Relaxed structures: Fm-3m Na2Se(111) on R-3c Al2O3(0001)

1 cell of Na2Se(111) on 1 of Al2O3(0001), with [01-1] along [1-210]; the film is strained by −0.3% and −0.3% in the plane and +0.3% along its normal. The learned potential PET-MAD placed the film on the substrate, for up to three pairs of terminations. DFT then relaxed up to 6 Å on each side of the interface, with the rest of the substrate held and the rest of the film rigid, and the same atoms of each slab alone.

The interface (16 Al, 10 Na, 24 O and 5 Se atoms), relaxed in r2SCAN+rVV10:
55
Lattice="4.7491 0 0 -2.3745 4.1128 0 0 0 48" pbc="T T F"
Al 0.001 2.742 6.681
O 3.249 0.062 6.873
O 0.804 1.268 6.873
O 3.071 2.781 6.872
Al 2.375 1.37 7.756
Al 0 0 8.019
O 1.637 0.089 9.02
O 3.853 1.371 9.021
O 1.634 2.649 9.019
Al 0 2.741 9.895
Al 2.374 1.371 10.351
O 0.727 1.482 11.197
O -1.454 2.742 11.197
O 0.727 4.001 11.197
Al 0 0 12.035
Al 0 2.742 12.518
O 1.454 0 13.356
O -0.727 1.26 13.356
O 1.647 2.853 13.356
Al 2.374 1.371 14.194
Al 0 0 14.676
O 3.102 0.111 15.514
O 0.92 1.371 15.514
O 3.102 2.631 15.514
Al 0 2.742 16.352
Al 2.374 1.371 16.835
O -0.727 1.482 17.673
O 1.454 2.742 17.673
O -0.727 4.001 17.673
Al 0 0 18.511
Al 0 2.742 18.992
O 3.28 0.007 19.843
O 0.74 1.269 19.842
O 3.103 2.837 19.843
Al 2.374 1.371 20.792
Al 0 0 21.109
O 1.582 0.095 22
O 3.875 1.323 22
O 1.666 2.695 22
Al 0 2.742 22.459
Na 2.374 1.371 23.765
Se 0 2.742 24.962
Na 4.749 0 25.81
Na -0.001 2.741 27.841
Se 4.748 0 28.779
Na 2.373 1.371 29.754
Na 4.748 0 31.704
Se 2.373 1.371 32.679
Na -0.001 2.742 33.654
Na 2.373 1.371 35.605
Se -0.001 2.742 36.58
Na 2.373 4.107 37.557
Na -0.002 2.753 39.485
Se 0.001 0.006 40.509
Na 2.374 1.375 41.388

The strained slab of Fm-3m Na2Se(111) alone (10 Na and 5 Se atoms), relaxed in r2SCAN+rVV10:
15
Lattice="4.7491 0 0 -2.3745 4.1128 0 0 0 30.72" pbc="T T F"
Na 2.372 1.367 6.659
Se -0.001 2.739 7.528
Na 2.371 4.109 8.546
Na -0.001 2.74 10.47
Se 2.372 4.11 11.452
Na 2.372 1.369 12.427
Na 2.372 4.11 14.377
Se 2.372 1.369 15.353
Na -0.003 2.74 16.328
Na 2.372 1.369 18.278
Se -0.003 2.74 19.253
Na 2.372 4.105 20.231
Na -0.004 2.751 22.158
Se -0.001 0.004 23.183
Na 2.372 1.373 24.061
